Relaxed surfaces of MoPd7 (C2/m)

Miller indices refer to the conventional cell with roughly a = 8.7 Å, b = 3.9 Å, c = 7.8 Å, beta = 116.6°. A slab's termination, or an adsorbate's site, needn't be the most stable one. Unless it was free, the lattice is the bulk crystal's, which may come from another functional.

A (112) slab (4 Mo and 28 Pd atoms), relaxed in RPBE:
32
Lattice="4.8696 0 0 0.0115 11.1932 0 0 0 21.5162" pbc="T T F"
Pd 3.244 2.93 7.235
Pd 3.223 0.016 7.349
Pd 0.791 1.416 7.338
Pd 0.812 4.275 7.278
Pd 0.829 6.988 7.308
Pd 3.216 8.306 7.288
Pd 0.836 9.742 7.377
Mo 3.204 5.559 7.586
Pd 1.629 2.791 9.592
Pd 4.053 4.21 9.586
Pd 1.623 5.651 9.615
Pd 4.045 7.027 9.587
Mo 1.635 8.431 9.588
Pd 4.045 9.783 9.624
Pd 4.045 1.377 9.66
Pd 1.578 11.142 9.678
Pd 0.053 8.444 11.838
Pd 2.444 1.366 11.929
Pd 4.866 2.742 11.901
Pd 2.437 4.183 11.93
Pd 4.86 5.602 11.924
Pd 2.444 7.016 11.856
Pd 2.456 9.803 11.892
Mo 4.866 11.155 11.928
Mo 3.285 2.834 13.931
Pd 0.795 9.844 14.139
Pd 3.273 0.087 14.228
Pd 0.791 1.406 14.208
Pd 0.808 4.118 14.238
Pd 0.828 6.977 14.179
Pd 3.266 8.378 14.167
Pd 3.245 5.463 14.281

A (31-2) slab (4 Mo and 28 Pd atoms), relaxed in RPBE:
32
Lattice="7.4109 0 0 -1.0344 7.3461 0 0 0 21.5548" pbc="T T F"
Pd 4.236 0.625 7.345
Pd 2.024 2.525 7.268
Pd 4.877 3.375 7.347
Pd 2.625 5.186 7.319
Pd 5.414 6.081 7.311
Pd 0.537 7 7.324
Pd 6.888 1.506 7.355
Mo 0.069 4.313 7.603
Mo 7.394 0.008 9.541
Pd 2.595 0.912 9.61
Pd 3.174 3.648 9.621
Pd 5.854 4.603 9.648
Pd 1.052 5.537 9.631
Pd 3.785 6.442 9.606
Pd 5.336 1.822 9.69
Pd 0.5 2.747 9.667
Pd 5.854 0.302 11.888
Pd 1.018 1.227 11.865
Pd 3.759 2.137 11.945
Pd 1.534 3.953 11.949
Pd 4.268 4.858 11.924
Pd -0.534 5.793 11.907
Pd 2.146 6.747 11.934
Mo 6.371 3.041 12.014
Mo 5.251 6.082 13.952
Pd 6.877 1.544 14.199
Pd 2.118 2.424 14.21
Pd 4.783 3.395 14.231
Pd -0.094 4.314 14.243
Pd 2.695 5.209 14.236
Pd 0.443 7.02 14.208
Pd 4.33 0.524 14.287

A (31-2) slab with H added as an adsorbate (1 H, 4 Mo and 28 Pd atoms), relaxed in RPBE with the first 16 atoms held:
33
Lattice="7.4109 0 0 -1.0344 7.3461 0 0 0 21.5548" pbc="T T F"
Pd 2.024 2.525 6.018
Pd 4.236 0.625 6.095
Pd 6.888 1.506 6.105
Pd 4.877 3.375 6.097
Pd 2.625 5.186 6.069
Pd 5.414 6.081 6.061
Pd 0.537 7 6.074
Mo 0.069 4.313 6.353
Mo 7.394 0.008 8.291
Pd 2.595 0.912 8.36
Pd 5.336 1.822 8.44
Pd 0.5 2.747 8.417
Pd 3.174 3.648 8.371
Pd 5.854 4.603 8.398
Pd 1.052 5.537 8.381
Pd 3.785 6.442 8.356
Pd 1.007 1.231 10.612
Pd -0.526 5.79 10.633
Pd 5.844 0.298 10.651
Pd 3.756 2.139 10.697
Pd 1.539 3.96 10.705
Pd 4.264 4.867 10.689
Pd 2.134 6.747 10.678
Mo 6.362 3.049 10.754
Mo 5.285 6.092 12.72
Pd 6.859 1.558 12.947
Pd 4.272 0.589 13.042
Pd 2.093 2.432 12.96
Pd 4.768 3.411 12.98
Pd -0.102 4.317 12.978
Pd 2.642 5.2 13.01
Pd 0.4 7.021 12.958
H 3.681 6.408 13.92

A (31-2) slab with H added as an adsorbate (1 H, 4 Mo and 28 Pd atoms), relaxed in RPBE with the first 16 atoms held:
33
Lattice="7.4109 0 0 -1.0344 7.3461 0 0 0 21.5548" pbc="T T F"
Pd 2.024 2.525 6.018
Pd 4.236 0.625 6.095
Pd 6.888 1.506 6.105
Pd 4.877 3.375 6.097
Pd 2.625 5.186 6.069
Pd 5.414 6.081 6.061
Pd 0.537 7 6.074
Mo 0.069 4.313 6.353
Mo 7.394 0.008 8.291
Pd 2.595 0.912 8.36
Pd 5.336 1.822 8.44
Pd 0.5 2.747 8.417
Pd 3.174 3.648 8.371
Pd 5.854 4.603 8.398
Pd 1.052 5.537 8.381
Pd 3.785 6.442 8.356
Pd 5.84 0.296 10.646
Pd 1.01 1.215 10.612
Pd 3.752 2.136 10.691
Pd 1.535 3.949 10.702
Pd 4.271 4.852 10.672
Pd -0.536 5.789 10.671
Pd 2.149 6.738 10.675
Mo 6.37 3.039 10.762
Mo 5.239 6.072 12.709
Pd 6.87 1.514 12.948
Pd 2.118 2.436 12.985
Pd 4.795 3.395 12.982
Pd -0.091 4.302 12.993
Pd 2.704 5.201 12.979
Pd 0.481 6.995 12.975
Pd 4.317 0.543 13.065
H 2.562 0.902 13.785

A (31-2) slab with H added as an adsorbate (1 H, 4 Mo and 28 Pd atoms), relaxed in RPBE with the first 16 atoms held:
33
Lattice="7.4109 0 0 -1.0344 7.3461 0 0 0 21.5548" pbc="T T F"
Pd 2.024 2.525 6.018
Pd 4.236 0.625 6.095
Pd 6.888 1.506 6.105
Pd 4.877 3.375 6.097
Pd 2.625 5.186 6.069
Pd 5.414 6.081 6.061
Pd 0.537 7 6.074
Mo 0.069 4.313 6.353
Mo 7.394 0.008 8.291
Pd 2.595 0.912 8.36
Pd 5.336 1.822 8.44
Pd 0.5 2.747 8.417
Pd 3.174 3.648 8.371
Pd 5.854 4.603 8.398
Pd 1.052 5.537 8.381
Pd 3.785 6.442 8.356
Pd 5.845 0.313 10.645
Pd 1.005 1.231 10.629
Pd 3.75 2.143 10.693
Pd 1.54 3.963 10.696
Pd 4.269 4.863 10.672
Pd -0.538 5.796 10.662
Pd 2.141 6.747 10.686
Mo 6.373 3.045 10.762
Mo 5.247 6.085 12.705
Pd 4.322 0.521 13.033
Pd 6.857 1.505 13.021
Pd 2.129 2.438 13.003
Pd 4.793 3.386 12.969
Pd -0.088 4.307 12.98
Pd 2.705 5.2 12.981
Pd 0.462 7 13.007
H 1.125 1.205 13.845

A (31-2) slab with CO added as an adsorbate (1 C, 4 Mo, 1 O and 28 Pd atoms), relaxed in RPBE with the first 16 atoms held:
34
Lattice="7.4109 0 0 -1.0344 7.3461 0 0 0 21.5548" pbc="T T F"
Pd 2.024 2.525 6.018
Pd 4.236 0.625 6.095
Pd 6.888 1.506 6.105
Pd 4.877 3.375 6.097
Pd 2.625 5.186 6.069
Pd 5.414 6.081 6.061
Pd 0.537 7 6.074
Mo 0.069 4.313 6.353
Mo 7.394 0.008 8.291
Pd 2.595 0.912 8.36
Pd 5.336 1.822 8.44
Pd 0.5 2.747 8.417
Pd 3.174 3.648 8.371
Pd 5.854 4.603 8.398
Pd 1.052 5.537 8.381
Pd 3.785 6.442 8.356
Pd 0.996 1.232 10.609
Pd -0.519 5.792 10.613
Pd 5.833 0.299 10.664
Pd 3.747 2.145 10.688
Pd 1.531 3.962 10.705
Pd 4.26 4.876 10.7
Pd 2.132 6.757 10.684
Mo 6.355 3.062 10.754
Mo 5.275 6.1 12.78
Pd 6.847 1.574 12.945
Pd 0.382 7.036 12.942
Pd 2.087 2.438 12.954
Pd 4.756 3.396 12.972
Pd -0.111 4.322 12.977
Pd 2.622 5.217 13.026
Pd 4.245 0.592 13.088
C 3.94 6.318 14.394
O 3.708 6.34 15.562

A (31-2) slab with CO added as an adsorbate (1 C, 4 Mo, 1 O and 28 Pd atoms), relaxed in RPBE with the first 16 atoms held:
34
Lattice="7.4109 0 0 -1.0344 7.3461 0 0 0 21.5548" pbc="T T F"
Pd 2.024 2.525 6.018
Pd 4.236 0.625 6.095
Pd 6.888 1.506 6.105
Pd 4.877 3.375 6.097
Pd 2.625 5.186 6.069
Pd 5.414 6.081 6.061
Pd 0.537 7 6.074
Mo 0.069 4.313 6.353
Mo 7.394 0.008 8.291
Pd 2.595 0.912 8.36
Pd 5.336 1.822 8.44
Pd 0.5 2.747 8.417
Pd 3.174 3.648 8.371
Pd 5.854 4.603 8.398
Pd 1.052 5.537 8.381
Pd 3.785 6.442 8.356
Pd 0.996 1.231 10.619
Pd 5.843 0.322 10.662
Pd 3.735 2.133 10.688
Mo 6.369 3.048 10.734
Pd 1.532 3.958 10.699
Pd 4.265 4.855 10.665
Pd -0.545 5.804 10.672
Pd 2.136 6.742 10.687
Mo 5.217 6.034 12.706
Pd 4.341 0.486 13.039
Pd 2.121 2.405 13.034
Pd 4.804 3.344 12.951
Pd -0.099 4.307 12.974
Pd 2.702 5.17 12.972
Pd 0.5 7.001 13.044
Pd 6.88 1.458 13.062
C 1.165 1.179 14.399
O 1.152 1.221 15.584
